Relaxed point defects in TiSi2O6 (C2/c)

Each is one defect in a periodic cell, named by the atoms that it adds and removes. Nearby atoms may have rearranged, and its site needn't be the most stable one. Unless it was free, the lattice is the bulk crystal's, which may come from another functional.

One O vacancy (O71Si24Ti12), relaxed in r2SCAN:
107
Lattice="1.7178 -8.7311 -5.0264 -7.8952 8.7311 -4.8488 1.7178 17.4623 -5.0264" pbc="T T T"
O -3.487 15.22 -13.827
Ti -4.882 14.062 -13.648
O -3.95 17.362 -12.437
O -1.926 13.067 -12.254
O -4.412 13.707 -11.746
O -4.375 10.97 -11.301
Si -3.803 9.451 -11.222
Si -2.867 13.823 -11.187
O -4.533 19.503 -11.118
O -2.328 15.342 -11.021
Si -3.916 17.995 -10.93
O -2.265 9.341 -10.635
O -2.296 18.034 -10.543
O 0.089 13.016 -10.206
O -4.721 8.645 -10.15
O -2.799 4.435 -9.755
O 2.007 8.838 -9.78
O -2.782 13.119 -9.745
O -0.473 8.14 -9.313
O -5.269 3.769 -9.25
O -5.272 12.534 -9.246
O -5.282 21.226 -9.215
O -5.223 15.346 -8.954
O -0.414 2.123 -8.868
O -0.442 10.853 -8.857
Si 0.137 3.645 -8.752
O -5.236 6.483 -8.771
Si -4.601 16.861 -8.83
Ti -1.805 0.951 -8.691
Si -3.726 3.652 -8.694
Si -4.688 8.008 -8.664
Si 1.068 8.031 -8.742
Ti -1.824 9.671 -8.722
Si -3.732 12.364 -8.686
Si 0.142 12.362 -8.738
Ti -6.56 14.122 -8.669
Ti -1.77 18.426 -8.683
Si -3.732 21.091 -8.668
Si -4.71 -0.712 -8.573
O -3.179 2.133 -8.552
Ti -6.605 5.289 -8.615
O 1.632 6.515 -8.619
O -3.224 10.832 -8.552
O -3.189 19.573 -8.507
O 1.681 3.767 -8.19
O 1.69 12.453 -8.179
O -3.143 8.12 -8.101
O -3.091 16.873 -8.12
O -3.154 -0.574 -8.046
O -0.794 4.442 -7.702
O -0.777 13.186 -7.7
O -5.539 17.6 -7.705
O -5.612 8.77 -7.57
O 1.147 -0.035 -7.302
O 1.124 8.703 -7.273
O -3.647 4.321 -7.235
O -3.643 13.055 -7.238
O -1.334 0.612 -6.783
O -1.381 9.34 -6.806
O -6.109 13.755 -6.768
O -1.311 18.087 -6.786
O -6.13 4.892 -6.717
O -1.282 6.63 -6.364
O -1.252 15.363 -6.352
O -1.275 -2.114 -6.335
Ti 2.147 3.424 -6.292
Si 0.153 9.498 -6.252
O -6.063 10.993 -6.289
Ti 2.124 12.106 -6.253
Si -0.713 -3.632 -6.228
Ti -2.661 -0.94 -6.158
Si 0.214 0.736 -6.232
Si -4.589 5.071 -6.163
Si -0.722 5.113 -6.244
Ti -2.686 7.781 -6.192
Si -4.574 13.844 -6.184
Si -0.711 13.839 -6.233
Ti -2.649 16.531 -6.213
Si 0.234 18.205 -6.231
O 0.753 2.26 -6.102
Si -5.554 9.46 -6.109
O 0.647 11.034 -6.118
Ti -7.448 12.174 -6.144
O -4.067 6.6 -6.019
O -4.029 15.361 -6.049
O 0.836 -3.749 -5.677
O 0.828 4.999 -5.697
O 0.832 13.711 -5.667
O -4.006 9.318 -5.562
O -1.648 4.324 -5.186
O -1.649 13.048 -5.184
O -6.495 8.76 -4.985
O 0.302 0.05 -4.777
O 0.282 8.826 -4.794
O -4.509 4.374 -4.718
O -2.171 -0.596 -4.264
O -2.195 8.134 -4.287
O -2.106 2.139 -3.845
Si -0.627 -0.735 -3.712
Si -1.561 3.662 -3.725
Si -0.647 8.029 -3.737
O -0.095 -2.262 -3.587
O -0.085 6.514 -3.62
O -0.014 3.793 -3.18
O -2.495 4.45 -2.67
O -0.555 -0.069 -2.248
O -0.93 2.265 -1.113
